Relaxed point defects in MgAl2GeN4 (I-42m)

Each is one defect in a periodic cell, named by the atoms that it adds and removes. Nearby atoms may have rearranged, and its site needn't be the most stable one. Unless it was free, the lattice is the bulk crystal's, which may come from another functional.

One N vacancy (Al20Ge10Mg10N39, charge +3), relaxed in r2SCAN:
79
Lattice="-4.5014 0 8.7158 -9.0028 4.5014 0 -6.7521 -6.7521 -4.3579" pbc="T T T"
N -7.954 -5.55 -3.218
N -10.055 -3.455 -3.214
Al -7.005 -4.216 -2.42
Al -13.218 -2.51 -2.423
Al -11.21 -4.556 -2.184
Al -9.049 -2.203 -2.191
Al -11.238 0.022 -2.17
N -5.705 -1.202 -1.156
N -12.288 1.223 -1.16
N -7.809 1.183 -1.162
N -10.182 -5.717 -1.133
N -12.264 -3.344 -1.129
N -7.848 -3.266 -1.131
N -10.221 -1.188 -1.143
Mg -9.023 -4.493 0.008
Ge -11.225 -2.255 0.008
Ge -6.757 -2.219 0
Mg -9.002 -0.002 0.007
Mg -4.501 -0.026 0.008
Ge -6.743 2.194 -0.036
Ge -11.222 2.273 0.003
Mg -13.349 0.157 0.135
Ge -15.97 -2.473 0.264
N -5.72 -3.303 1.13
N -12.303 -1.214 1.133
N -5.694 1.195 1.147
N -7.796 3.294 1.132
N -14.678 -3.332 1.184
N -10.198 -3.3 1.161
N -16.828 -1.185 1.185
N -7.799 -1.198 1.154
N -3.28 -1.2 1.163
N -10.189 1.215 1.158
Al -11.254 -4.503 2.174
Al -18.067 -2.277 2.228
Al -13.48 -2.232 2.199
Al -8.992 -2.247 2.18
Al -4.501 -2.233 2.19
Al -15.743 0.025 2.205
Al -11.227 0.007 2.181
Al -6.749 -0.005 2.185
Al -2.263 0.02 2.174
Al -8.96 2.221 2.171
N -10.063 -5.548 3.223
N -16.951 -3.456 3.212
N -7.955 -3.456 3.224
N -12.448 -3.449 3.213
N -14.546 -1.04 3.191
N -10.034 -1.041 3.196
N -5.55 -1.049 3.209
N -12.46 1.039 3.18
N -7.939 1.054 3.216
N -9.99 3.497 3.194
Ge -13.535 -4.493 4.317
Ge -9.009 -4.506 4.345
Mg -15.707 -2.246 4.307
Mg -11.242 -2.198 4.308
Mg -11.292 2.207 4.348
Mg -6.75 -2.243 4.363
Ge -13.502 0.006 4.353
Ge -8.99 -0.001 4.355
Ge -4.503 -0.009 4.364
Mg -6.732 2.217 4.362
N -10.047 -3.46 5.525
N -12.456 -1.059 5.493
N -16.962 -1.048 5.523
N -7.952 -1.049 5.504
N -14.554 1.045 5.498
N -5.54 1.043 5.515
N -10.058 1.051 5.493
N -12.442 3.44 5.5
Al -8.991 -2.226 6.545
Al -11.258 -0.012 6.524
Al -6.739 -0.016 6.527
Al -13.506 2.24 6.528
Al -9.025 2.179 6.579
N -5.685 -1.2 7.562
N -7.8 1.172 7.57
Mg -4.506 -0.002 8.708

One N vacancy (Al20Ge10Mg10N39, charge +1), loosely relaxed in r2SCAN:
79
Lattice="-4.5014 0 8.7158 -9.0028 4.5014 0 -6.7521 -6.7521 -4.3579" pbc="T T T"
N -7.954 -5.561 -3.216
N -10.052 -3.456 -3.205
Al -6.882 -4.397 -2.26
Al -13.393 -2.382 -2.258
Al -11.234 -4.53 -2.179
Al -9.022 -2.232 -2.182
Al -11.248 0.006 -2.163
N -10.195 -5.713 -1.144
N -12.282 -3.327 -1.129
N -7.827 -3.286 -1.131
N -10.21 -1.199 -1.14
N -5.708 -1.204 -1.148
N -12.319 1.188 -1.143
N -7.805 1.199 -1.147
Mg -9.01 -4.511 0.016
Ge -11.24 -2.253 0.015
Ge -15.684 -2.184 -0.048
Ge -6.752 -2.238 0.011
Mg -13.498 0.005 0.022
Mg -9 0.001 0.009
Mg -4.502 -0.002 -0.002
Ge -11.255 2.245 0.008
Ge -6.74 2.237 -0.018
N -14.694 -3.287 1.141
N -5.706 -3.313 1.14
N -16.789 -1.195 1.142
N -12.312 -1.203 1.141
N -7.805 3.299 1.148
N -10.202 -3.305 1.159
N -7.803 -1.205 1.159
N -3.3 -1.202 1.152
N -10.202 1.199 1.157
N -5.702 1.2 1.15
Al -11.255 -4.51 2.177
Al -17.993 -2.259 2.163
Al -13.504 -2.251 2.184
Al -9.002 -2.255 2.188
Al -4.5 -2.252 2.182
Al -15.758 -0.003 2.187
Al -11.254 0.002 2.184
Al -6.752 -0.002 2.185
Al -2.249 -0.01 2.184
Al -9.001 2.244 2.187
N -10.049 -5.563 3.204
N -12.448 -3.453 3.213
N -7.957 -3.46 3.228
N -16.948 -3.448 3.209
N -10.054 -1.054 3.209
N -5.553 -1.056 3.208
N -14.55 -1.045 3.215
N -7.951 1.047 3.212
N -12.449 1.054 3.212
N -10.015 3.482 3.199
Ge -13.52 -4.498 4.337
Mg -15.74 -2.251 4.348
Ge -9.012 -4.517 4.354
Mg -6.751 -2.252 4.365
Mg -11.254 -2.239 4.353
Ge -13.5 0.005 4.362
Ge -9.005 -0.002 4.359
Ge -4.502 -0.01 4.361
Mg -6.755 2.237 4.374
Mg -11.233 2.268 4.351
N -10.058 -3.48 5.536
N -16.974 -1.057 5.539
N -12.453 -1.053 5.512
N -7.961 -1.061 5.51
N -14.559 1.044 5.514
N -5.55 1.039 5.513
N -10.053 1.053 5.503
N -12.449 3.445 5.506
Al -9.003 -2.246 6.55
Al -11.252 0.004 6.534
Al -6.756 -0.01 6.533
Al -13.504 2.248 6.535
Al -9.003 2.259 6.52
N -5.711 -1.213 7.566
N -7.809 1.197 7.556
Mg -13.508 4.489 8.698

One N vacancy (Al20Ge10Mg10N39, charge -1), loosely relaxed in r2SCAN:
79
Lattice="-4.5014 0 8.7158 -9.0028 4.5014 0 -6.7521 -6.7521 -4.3579" pbc="T T T"
Mg -15.763 -2.248 -4.331
N -7.968 -5.553 -3.213
N -10.061 -3.451 -3.209
Al -6.624 -4.554 -2.301
Al -13.562 -2.127 -2.303
Al -11.281 -4.478 -2.177
Al -8.978 -2.283 -2.183
Al -11.236 -0.009 -2.193
N -10.22 -5.688 -1.15
N -7.737 -3.364 -1.182
N -12.369 -3.237 -1.186
N -10.181 -1.214 -1.157
N -7.811 1.181 -1.151
N -5.687 -1.2 -1.143
N -12.321 1.167 -1.144
Mg -13.617 -0.124 -0.058
Mg -13.531 -4.478 0
Mg -8.973 -4.531 0.004
Ge -6.735 -2.274 -0.017
Ge -11.266 -2.247 -0.022
Mg -9.007 -0.003 0.009
Mg -4.494 -0.021 0.043
Ge -11.264 2.235 0.006
Ge -6.766 2.226 0.012
Ge -15.611 -2.127 0.148
N -10.209 -3.307 1.125
N -5.687 -3.316 1.133
N -12.308 -1.203 1.133
N -7.794 -1.213 1.128
N -7.812 3.284 1.137
N -3.281 -1.21 1.18
N -10.196 1.211 1.161
N -5.706 1.189 1.163
N -14.698 -3.411 1.267
N -16.889 -1.2 1.262
Al -11.256 -4.502 2.177
Al -18.039 -2.266 2.218
Al -13.512 -2.269 2.169
Al -9.004 -2.253 2.157
Al -4.492 -2.269 2.179
Al -15.759 -0.012 2.172
Al -11.263 0.008 2.163
Al -6.757 -0.012 2.179
Al -2.218 0.013 2.212
Al -9 2.285 2.207
N -10.081 -5.546 3.232
N -16.977 -3.487 3.225
N -12.45 -3.457 3.218
N -7.94 -3.423 3.186
N -5.549 -1.059 3.202
N -14.529 -1.041 3.201
N -10.051 -1.039 3.176
N -7.953 1.043 3.205
N -12.434 1.06 3.224
N -9.977 3.529 3.254
Ge -8.987 -4.478 4.332
Mg -15.731 -2.267 4.307
Mg -11.259 -2.225 4.322
Ge -13.513 -4.51 4.36
Mg -6.747 -2.252 4.356
Ge -13.493 0.001 4.361
Ge -9.005 -0.006 4.352
Ge -4.505 0.001 4.358
Mg -11.208 2.295 4.363
N -10.019 -3.359 5.429
N -16.871 -1.025 5.417
N -12.449 -1.062 5.509
N -7.937 -1.043 5.503
N -10.066 1.026 5.506
N -14.545 1.055 5.506
N -5.558 1.055 5.501
N -12.467 3.444 5.513
Al -8.989 -2.242 6.528
Al -11.255 -0.015 6.539
Al -6.75 0.002 6.542
Al -13.505 2.245 6.54
Al -9.019 2.196 6.573
N -5.708 -1.211 7.57
N -7.809 1.156 7.604

One N vacancy (Al20Ge10Mg10N39, charge -3), loosely relaxed in r2SCAN:
79
Lattice="-4.5014 0 8.7158 -9.0028 4.5014 0 -6.7521 -6.7521 -4.3579" pbc="T T T"
Mg -15.747 -2.236 -4.282
N -7.963 -5.52 -3.197
N -10.063 -3.44 -3.248
Al -11.214 -4.522 -2.197
Al -9.042 -2.226 -2.205
Al -11.283 -0.01 -2.186
Al -6.679 -4.487 -2.129
Al -13.571 -2.275 -2.138
N -10.192 -5.721 -1.15
N -12.211 -3.345 -1.176
N -7.878 -3.23 -1.172
N -10.211 -1.168 -1.152
N -7.819 1.153 -1.17
N -5.704 -1.197 -1.148
N -12.328 1.181 -1.136
Ge -15.403 -2.08 -0.079
Mg -13.703 -0.125 -0.115
Mg -8.948 -4.545 0.008
Mg -13.534 -4.421 -0.014
Ge -11.247 -2.26 -0.016
Ge -6.761 -2.28 -0.015
Mg -9.01 -0.005 0.02
Mg -4.49 -0.037 0.024
Ge -11.262 2.235 0.008
Ge -6.758 2.197 -0.01
N -10.194 -3.304 1.148
N -12.311 -1.19 1.115
N -7.79 3.237 1.103
N -5.703 -3.28 1.169
N -7.799 -1.201 1.156
N -3.282 -1.207 1.174
N -10.19 1.217 1.168
N -5.686 1.166 1.153
N -14.692 -3.414 1.293
N -16.901 -1.219 1.258
Al -13.539 -2.255 2.143
Al -15.778 -0.048 2.138
Al -11.251 -4.5 2.181
Al -18.032 -2.26 2.209
Al -8.999 -2.264 2.181
Al -4.497 -2.253 2.182
Al -11.269 0.013 2.155
Al -6.749 -0.008 2.189
Al -2.198 0.014 2.209
Al -8.971 2.306 2.221
N -10.102 -5.562 3.243
N -16.985 -3.507 3.214
N -12.447 -3.442 3.199
N -7.95 -3.448 3.215
N -5.549 -1.054 3.221
N -14.538 -1.032 3.208
N -10.056 -1.031 3.181
N -7.941 1.042 3.215
N -12.432 1.076 3.223
N -9.982 3.53 3.218
Ge -13.496 -4.502 4.345
Mg -15.767 -2.264 4.295
Mg -11.272 -2.228 4.317
Ge -13.511 0.019 4.349
Ge -9.019 -4.509 4.367
Mg -6.761 -2.26 4.354
Ge -9.001 -0.003 4.355
Ge -4.496 0.005 4.366
Mg -11.187 2.326 4.357
N -10.055 -3.365 5.427
N -16.922 -1.069 5.467
N -7.945 -1.051 5.515
N -12.466 -1.044 5.484
N -10.068 1.028 5.504
N -14.568 1.057 5.513
N -5.559 1.06 5.498
N -12.473 3.431 5.52
Al -9.02 -2.266 6.536
Al -11.262 -0.022 6.522
Al -6.746 0.005 6.543
Al -13.512 2.241 6.547
Al -9.005 2.208 6.567
N -5.698 -1.203 7.584
N -7.805 1.144 7.606

One N vacancy (Al20Ge10Mg10N39, charge -2, atomic moments summing to 0.4 μB), relaxed in r2SCAN:
79
Lattice="-4.5014 0 8.7158 -9.0028 4.5014 0 -6.7521 -6.7521 -4.3579" pbc="T T T"
Mg -15.745 -2.237 -4.299
N -7.957 -5.535 -3.199
N -10.058 -3.448 -3.231
Al -11.238 -4.51 -2.189
Al -6.646 -4.514 -2.19
Al -13.539 -2.18 -2.207
Al -9.017 -2.245 -2.196
Al -11.263 -0.007 -2.191
N -12.274 -3.314 -1.182
N -7.828 -3.275 -1.177
N -10.202 -1.186 -1.155
N -7.812 1.172 -1.155
N -10.197 -5.712 -1.148
N -5.696 -1.198 -1.146
N -12.322 1.179 -1.142
Mg -13.672 -0.147 -0.121
Mg -13.527 -4.455 -0.005
Mg -8.96 -4.531 0.004
Ge -11.262 -2.254 -0.024
Ge -6.75 -2.278 -0.018
Mg -9.008 -0.005 0.013
Mg -4.489 -0.03 0.03
Ge -11.261 2.235 0.004
Ge -6.759 2.216 0.011
Ge -15.554 -2.085 0.054
N -10.202 -3.303 1.136
N -5.694 -3.307 1.143
N -12.314 -1.197 1.122
N -7.795 -1.206 1.143
N -7.791 3.269 1.138
N -3.279 -1.209 1.177
N -10.192 1.213 1.163
N -5.692 1.173 1.157
N -14.704 -3.402 1.265
N -16.888 -1.211 1.26
Al -11.252 -4.501 2.176
Al -18.034 -2.266 2.214
Al -13.524 -2.264 2.152
Al -9.002 -2.256 2.168
Al -4.495 -2.266 2.173
Al -15.767 -0.022 2.161
Al -11.269 0.009 2.154
Al -6.751 -0.012 2.183
Al -2.2 0.01 2.211
Al -8.985 2.289 2.21
N -10.087 -5.554 3.231
N -16.98 -3.498 3.219
N -12.449 -3.452 3.204
N -7.947 -3.435 3.198
N -5.547 -1.059 3.209
N -14.531 -1.037 3.199
N -10.055 -1.033 3.177
N -7.945 1.042 3.211
N -12.434 1.068 3.22
N -9.976 3.52 3.239
Mg -15.742 -2.269 4.297
Mg -11.268 -2.227 4.318
Ge -13.497 -4.51 4.355
Ge -9.003 -4.494 4.35
Mg -6.755 -2.256 4.355
Ge -13.503 0.012 4.352
Ge -9.003 -0.005 4.354
Ge -4.497 -0.001 4.361
Mg -11.199 2.303 4.358
N -10.041 -3.364 5.424
N -16.883 -1.046 5.425
N -12.458 -1.048 5.494
N -7.941 -1.048 5.51
N -10.066 1.027 5.506
N -14.555 1.058 5.51
N -5.556 1.053 5.499
N -12.466 3.436 5.516
Al -9.007 -2.258 6.532
Al -11.259 -0.017 6.533
Al -6.745 0.001 6.543
Al -13.507 2.244 6.545
Al -9.01 2.204 6.566
N -5.696 -1.203 7.581
N -7.804 1.153 7.601

One N vacancy (Al20Ge10Mg10N39, atomic moments summing to 0.5 μB), loosely relaxed in r2SCAN:
79
Lattice="-4.5014 0 8.7158 -9.0028 4.5014 0 -6.7521 -6.7521 -4.3579" pbc="T T T"
N -7.961 -5.558 -3.212
N -10.058 -3.455 -3.205
Al -6.741 -4.48 -2.277
Al -13.492 -2.242 -2.27
Al -11.264 -4.501 -2.178
Al -8.998 -2.262 -2.182
Al -11.241 -0.001 -2.179
N -12.336 -3.274 -1.163
N -7.774 -3.331 -1.162
N -10.212 -5.697 -1.147
N -10.195 -1.209 -1.149
N -5.696 -1.202 -1.145
N -12.321 1.177 -1.144
N -7.809 1.191 -1.147
Mg -8.988 -4.521 0.007
Ge -11.257 -2.251 -0.004
Ge -6.743 -2.259 -0.004
Mg -13.559 -0.062 -0.028
Mg -9.005 -0.002 0.009
Mg -4.499 -0.011 0.024
Mg -0.008 -0.003 0.004
Ge -11.262 2.241 0.007
Ge -6.757 2.233 0.002
Ge -15.654 -2.172 0.052
N -10.206 -3.306 1.139
N -5.696 -3.32 1.136
N -12.315 -1.205 1.137
N -7.799 -1.211 1.141
N -7.814 3.293 1.144
N -14.699 -3.354 1.215
N -16.838 -1.2 1.205
N -3.292 -1.207 1.168
N -10.202 1.204 1.157
N -5.707 1.194 1.158
Al -11.255 -4.506 2.178
Al -18.016 -2.262 2.193
Al -13.507 -2.265 2.184
Al -9.004 -2.253 2.171
Al -4.497 -2.263 2.181
Al -15.758 -0.007 2.183
Al -11.262 0.004 2.173
Al -6.757 -0.008 2.182
Al -2.237 0.002 2.201
Al -9.006 2.264 2.197
N -10.063 -5.552 3.22
N -16.966 -3.468 3.221
N -12.447 -3.457 3.219
N -7.948 -3.439 3.204
N -5.552 -1.058 3.204
N -14.54 -1.045 3.209
N -10.054 -1.046 3.191
N -7.955 1.046 3.207
N -12.443 1.055 3.219
N -10.003 3.501 3.231
Ge -8.996 -4.493 4.342
Mg -15.738 -2.26 4.331
Mg -11.257 -2.229 4.338
Ge -13.515 -4.504 4.354
Mg -6.749 -2.251 4.36
Ge -13.498 0.003 4.363
Ge -9.006 -0.004 4.355
Ge -4.505 -0.004 4.359
Mg -11.225 2.277 4.36
Mg -6.769 2.257 4.364
N -10.036 -3.408 5.473
N -12.452 -1.056 5.512
N -16.919 -1.039 5.474
N -7.947 -1.048 5.506
N -10.059 1.039 5.508
N -5.555 1.049 5.505
N -14.552 1.051 5.51
N -12.458 3.446 5.51
Al -8.994 -2.241 6.536
Al -11.255 -0.005 6.539
Al -6.752 -0.001 6.539
Al -13.505 2.248 6.538
Al -9.012 2.225 6.554
N -5.71 -1.212 7.568
N -7.808 1.176 7.585

One N vacancy (Al20Ge10Mg10N39, charge +2, atomic moments summing to 0.5 μB), loosely relaxed in r2SCAN:
79
Lattice="-4.5014 0 8.7158 -9.0028 4.5014 0 -6.7521 -6.7521 -4.3579" pbc="T T T"
N -7.956 -5.556 -3.219
N -10.054 -3.456 -3.209
Al -6.946 -4.305 -2.34
Al -13.306 -2.446 -2.336
Al -11.222 -4.543 -2.182
Al -9.036 -2.218 -2.187
Al -11.244 0.015 -2.166
N -5.708 -1.204 -1.151
N -7.808 1.191 -1.153
N -10.189 -5.716 -1.138
N -12.272 -3.338 -1.126
N -7.84 -3.275 -1.129
N -10.217 -1.194 -1.141
N -12.307 1.203 -1.149
Mg -9.019 -4.502 0.014
Ge -11.233 -2.253 0.015
Ge -6.756 -2.228 0.008
Mg -9.002 -0.001 0.008
Mg -4.503 -0.013 0.002
Ge -6.741 2.215 -0.026
Ge -11.243 2.257 0.006
Ge -15.81 -2.312 0.099
Mg -13.441 0.065 0.064
N -5.714 -3.308 1.136
N -12.31 -1.207 1.137
N -5.698 1.197 1.15
N -7.802 3.296 1.14
N -14.683 -3.312 1.169
N -10.201 -3.302 1.162
N -16.812 -1.188 1.17
N -7.803 -1.201 1.158
N -3.293 -1.201 1.157
N -10.197 1.207 1.157
Al -11.254 -4.508 2.177
Al -18.027 -2.272 2.193
Al -8.998 -2.25 2.186
Al -13.49 -2.242 2.195
Al -4.501 -2.245 2.185
Al -15.752 0.013 2.199
Al -11.244 0.005 2.182
Al -6.75 -0.004 2.186
Al -2.26 0.005 2.177
Al -8.982 2.231 2.178
N -10.054 -5.558 3.213
N -16.951 -3.453 3.212
N -12.446 -3.451 3.214
N -7.958 -3.457 3.229
N -5.552 -1.053 3.21
N -14.549 -1.042 3.205
N -10.046 -1.047 3.204
N -12.453 1.049 3.2
N -7.945 1.051 3.214
N -10.009 3.484 3.195
Ge -13.528 -4.494 4.326
Ge -9.011 -4.512 4.35
Mg -15.726 -2.25 4.329
Mg -11.25 -2.217 4.333
Mg -6.751 -2.247 4.365
Ge -13.501 0.008 4.358
Ge -8.998 0 4.358
Ge -4.502 -0.011 4.363
Mg -11.259 2.242 4.354
Mg -6.743 2.224 4.371
N -10.053 -3.469 5.531
N -16.968 -1.053 5.531
N -12.456 -1.055 5.504
N -7.958 -1.055 5.507
N -14.558 1.044 5.507
N -5.545 1.039 5.516
N -10.057 1.051 5.499
N -12.448 3.441 5.504
Al -8.996 -2.235 6.549
Al -11.257 -0.004 6.53
Al -6.749 -0.013 6.532
Al -13.507 2.244 6.533
Al -9.018 2.223 6.546
N -5.701 -1.208 7.565
N -7.807 1.187 7.562
Mg -4.506 -0.009 8.702

One N vacancy (Al20Ge10Mg10N39, charge +3), relaxed in HSE06:
79
Lattice="-4.5014 0 8.7158 -9.0028 4.5014 0 -6.7521 -6.7521 -4.3579" pbc="T T T"
N -7.956 -5.545 -3.216
N -10.052 -3.458 -3.215
Al -7.006 -4.209 -2.425
Al -13.212 -2.512 -2.43
Al -11.208 -4.556 -2.181
Al -9.051 -2.203 -2.187
Al -11.238 0.023 -2.173
N -5.711 -1.206 -1.156
N -12.287 1.224 -1.158
N -7.806 1.184 -1.165
N -10.185 -5.722 -1.129
N -12.263 -3.337 -1.128
N -7.842 -3.265 -1.129
N -10.227 -1.189 -1.141
Mg -9.025 -4.493 0.009
Ge -11.224 -2.257 0.009
Ge -6.757 -2.219 0
Mg -9.001 -0.002 0.005
Mg -4.504 -0.028 0.009
Ge -6.748 2.192 -0.037
Ge -11.221 2.274 -0.001
Mg -13.341 0.165 0.146
Ge -15.984 -2.49 0.279
N -5.725 -3.305 1.127
N -12.303 -1.219 1.129
N -5.698 1.204 1.146
N -7.793 3.292 1.131
N -14.679 -3.327 1.181
N -10.201 -3.296 1.162
N -16.824 -1.188 1.182
N -7.795 -1.2 1.15
N -3.278 -1.206 1.158
N -10.193 1.219 1.153
Al -11.255 -4.503 2.176
Al -18.07 -2.273 2.232
Al -13.477 -2.234 2.202
Al -8.99 -2.246 2.181
Al -4.506 -2.229 2.189
Al -15.744 0.025 2.208
Al -11.224 0.004 2.179
Al -6.748 -0.005 2.184
Al -2.267 0.019 2.173
Al -8.962 2.22 2.171
N -10.061 -5.543 3.228
N -16.958 -3.46 3.215
N -12.453 -3.455 3.222
N -7.959 -3.459 3.228
N -14.539 -1.035 3.191
N -10.028 -1.035 3.198
N -5.545 -1.043 3.214
N -12.464 1.035 3.175
N -7.941 1.051 3.215
N -9.982 3.508 3.195
Ge -13.539 -4.499 4.318
Ge -9.009 -4.507 4.348
Mg -15.704 -2.245 4.301
Mg -11.239 -2.196 4.303
Mg -11.293 2.205 4.344
Mg -6.749 -2.243 4.362
Ge -13.498 0.006 4.35
Ge -8.986 0.001 4.355
Ge -4.501 -0.009 4.368
Mg -6.731 2.216 4.361
N -10.043 -3.463 5.524
N -12.46 -1.06 5.49
N -16.963 -1.047 5.52
N -7.954 -1.046 5.504
N -14.548 1.041 5.493
N -10.053 1.049 5.489
N -5.536 1.041 5.513
N -12.44 3.442 5.498
Al -8.99 -2.224 6.545
Al -11.258 -0.013 6.519
Al -6.738 -0.015 6.528
Al -13.507 2.241 6.526
Al -9.024 2.177 6.581
N -5.687 -1.202 7.563
N -7.801 1.173 7.572
Mg -4.507 0.001 8.708

One N vacancy (Al20Ge10Mg10N39, charge +2, atomic moments summing to 0.5 μB), relaxed in HSE06:
79
Lattice="-4.5014 0 8.7158 -9.0028 4.5014 0 -6.7521 -6.7521 -4.3579" pbc="T T T"
N -7.958 -5.551 -3.216
N -10.051 -3.459 -3.211
Al -6.948 -4.299 -2.344
Al -13.301 -2.449 -2.343
Al -11.22 -4.544 -2.181
Al -9.038 -2.217 -2.184
Al -11.244 0.015 -2.167
N -5.713 -1.207 -1.152
N -7.804 1.193 -1.154
N -10.193 -5.72 -1.134
N -12.269 -3.332 -1.127
N -7.835 -3.272 -1.128
N -10.222 -1.197 -1.138
N -12.307 1.203 -1.147
Mg -9.019 -4.502 0.015
Ge -11.233 -2.255 0.016
Ge -6.754 -2.228 0.007
Mg -9.002 -0.001 0.007
Mg -4.504 -0.014 0.002
Ge -6.744 2.214 -0.026
Ge -11.243 2.256 0.003
Ge -15.807 -2.31 0.104
Mg -13.438 0.068 0.072
N -5.719 -3.307 1.134
N -12.306 -1.212 1.135
N -5.702 1.203 1.149
N -7.798 3.292 1.139
N -14.689 -3.309 1.168
N -10.203 -3.299 1.162
N -16.808 -1.194 1.167
N -7.799 -1.205 1.154
N -3.288 -1.205 1.153
N -10.2 1.212 1.153
Al -11.257 -4.507 2.178
Al -18.03 -2.268 2.197
Al -13.49 -2.242 2.194
Al -8.997 -2.25 2.187
Al -4.503 -2.242 2.184
Al -15.752 0.011 2.2
Al -11.242 0.005 2.181
Al -6.751 -0.004 2.186
Al -2.261 0.004 2.179
Al -8.984 2.231 2.18
N -10.054 -5.552 3.218
N -16.957 -3.456 3.215
N -12.453 -3.455 3.22
N -7.962 -3.463 3.231
N -14.542 -1.038 3.206
N -10.042 -1.042 3.205
N -5.548 -1.048 3.212
N -12.458 1.046 3.197
N -7.949 1.048 3.216
N -10 3.495 3.201
Ge -13.531 -4.499 4.328
Mg -15.723 -2.249 4.324
Mg -11.248 -2.216 4.328
Ge -9.012 -4.515 4.352
Mg -6.751 -2.247 4.364
Ge -13.498 0.008 4.358
Ge -8.997 -0.002 4.358
Ge -4.502 -0.012 4.366
Mg -11.26 2.241 4.351
Mg -6.744 2.226 4.37
N -10.051 -3.473 5.529
N -16.971 -1.052 5.529
N -12.46 -1.055 5.501
N -7.96 -1.052 5.507
N -14.553 1.041 5.503
N -10.052 1.049 5.495
N -5.542 1.038 5.512
N -12.448 3.445 5.503
Al -8.998 -2.235 6.548
Al -11.257 -0.004 6.525
Al -6.749 -0.013 6.532
Al -13.507 2.244 6.531
Al -9.017 2.22 6.549
N -5.704 -1.212 7.567
N -7.805 1.188 7.564
Mg -4.507 -0.007 8.702

One N vacancy (Al20Ge10Mg10N39, charge +1), relaxed in HSE06:
79
Lattice="-4.5014 0 8.7158 -9.0028 4.5014 0 -6.7521 -6.7521 -4.3579" pbc="T T T"
N -7.955 -5.555 -3.214
N -10.048 -3.46 -3.209
Al -6.878 -4.397 -2.259
Al -13.395 -2.379 -2.254
Al -11.232 -4.53 -2.178
Al -9.023 -2.233 -2.181
Al -11.25 0.006 -2.164
N -10.2 -5.718 -1.141
N -12.279 -3.322 -1.129
N -7.822 -3.285 -1.132
N -10.216 -1.204 -1.139
N -5.713 -1.207 -1.148
N -12.318 1.188 -1.139
N -7.801 1.2 -1.146
Ge -15.673 -2.174 -0.051
Mg -9.009 -4.513 0.016
Ge -11.24 -2.255 0.017
Ge -6.752 -2.24 0.009
Mg -13.502 0.003 0.024
Mg -9.001 0 0.008
Mg -4.503 -0.003 -0.002
Ge -11.256 2.245 0.006
Ge -6.743 2.234 -0.015
N -14.701 -3.281 1.139
N -5.711 -3.31 1.138
N -16.784 -1.202 1.138
N -12.308 -1.206 1.137
N -3.296 -1.205 1.15
N -7.8 3.298 1.148
N -10.204 -3.303 1.158
N -7.8 -1.209 1.155
N -10.204 1.205 1.153
N -5.704 1.204 1.151
Al -11.257 -4.51 2.178
Al -17.993 -2.257 2.164
Al -13.504 -2.251 2.181
Al -9.001 -2.255 2.189
Al -4.501 -2.251 2.182
Al -15.759 -0.005 2.185
Al -11.252 0.002 2.182
Al -6.753 -0.003 2.185
Al -2.25 -0.009 2.186
Al -9.001 2.246 2.189
N -10.046 -5.558 3.208
N -16.956 -3.453 3.214
N -12.453 -3.456 3.216
N -7.962 -3.466 3.231
N -5.55 -1.051 3.212
N -14.546 -1.041 3.215
N -10.049 -1.05 3.211
N -7.955 1.044 3.214
N -12.452 1.051 3.211
N -10.006 3.493 3.204
Ge -13.519 -4.5 4.337
Mg -15.739 -2.251 4.343
Mg -11.254 -2.237 4.349
Mg -11.232 2.269 4.349
Ge -9.013 -4.52 4.358
Mg -6.752 -2.253 4.364
Ge -13.498 0.006 4.36
Ge -9.003 -0.002 4.36
Ge -4.5 -0.012 4.364
Mg -6.756 2.239 4.374
N -10.056 -3.483 5.535
N -16.978 -1.058 5.538
N -12.458 -1.052 5.508
N -7.964 -1.058 5.508
N -14.555 1.039 5.51
N -10.049 1.05 5.501
N -5.548 1.036 5.509
N -12.45 3.447 5.506
Al -11.254 0.003 6.531
Al -6.757 -0.009 6.535
Al -13.505 2.246 6.534
Al -9.004 2.26 6.52
Al -9.003 -2.247 6.55
N -5.714 -1.217 7.568
N -7.808 1.202 7.559
Mg -13.508 4.491 8.699

One N vacancy (Al20Ge10Mg10N39, atomic moments summing to 0.5 μB), loosely relaxed in HSE06:
79
Lattice="-4.5014 0 8.7158 -9.0028 4.5014 0 -6.7521 -6.7521 -4.3579" pbc="T T T"
N -7.958 -5.55 -3.208
N -10.053 -3.457 -3.209
Al -6.73 -4.482 -2.27
Al -13.492 -2.234 -2.266
Al -11.261 -4.5 -2.178
Al -8.998 -2.262 -2.18
Al -11.242 -0.001 -2.18
N -12.332 -3.27 -1.163
N -7.77 -3.33 -1.162
N -10.215 -5.703 -1.144
N -10.2 -1.212 -1.147
N -5.701 -1.205 -1.143
N -12.319 1.179 -1.141
N -7.804 1.194 -1.145
Mg -13.522 -4.493 0.007
Mg -8.989 -4.522 0.007
Ge -11.257 -2.251 -0.006
Ge -6.742 -2.261 -0.007
Mg -13.562 -0.065 -0.028
Mg -9.004 -0.002 0.008
Mg -4.499 -0.012 0.024
Mg -0.008 -0.003 0.007
Ge -11.261 2.24 0.006
Ge -6.758 2.232 0.005
Ge -15.648 -2.162 0.052
N -10.211 -3.303 1.137
N -5.7 -3.317 1.133
N -12.312 -1.207 1.133
N -7.794 -1.216 1.137
N -7.806 3.294 1.147
N -14.707 -3.348 1.213
N -16.837 -1.208 1.203
N -3.286 -1.21 1.165
N -10.202 1.211 1.156
N -5.709 1.197 1.158
Al -11.259 -4.505 2.177
Al -18.02 -2.262 2.195
Al -13.507 -2.264 2.18
Al -9.004 -2.253 2.169
Al -4.496 -2.262 2.179
Al -15.759 -0.01 2.18
Al -11.26 0.006 2.169
Al -6.756 -0.01 2.182
Al -2.235 0.004 2.2
Al -9.004 2.268 2.201
N -10.063 -5.548 3.222
N -16.972 -3.474 3.224
N -12.455 -3.46 3.223
N -7.953 -3.446 3.204
N -5.547 -1.055 3.208
N -14.536 -1.041 3.21
N -10.05 -1.041 3.191
N -7.957 1.042 3.209
N -12.446 1.052 3.22
N -9.994 3.513 3.237
Ge -8.998 -4.495 4.342
Mg -15.738 -2.261 4.328
Mg -11.256 -2.23 4.335
Ge -13.515 -4.51 4.356
Mg -6.751 -2.253 4.358
Ge -13.497 0.002 4.362
Ge -9.005 -0.004 4.354
Ge -4.505 -0.004 4.361
Mg -11.224 2.279 4.358
N -10.032 -3.412 5.469
N -12.456 -1.056 5.509
N -16.921 -1.036 5.469
N -7.952 -1.047 5.503
N -14.548 1.046 5.506
N -10.057 1.035 5.504
N -5.555 1.045 5.504
N -12.463 3.448 5.51
Al -8.996 -2.243 6.538
Al -11.256 -0.006 6.537
Al -6.756 -0.002 6.54
Al -13.507 2.245 6.539
Al -9.014 2.224 6.553
N -5.714 -1.215 7.571
N -7.807 1.18 7.587
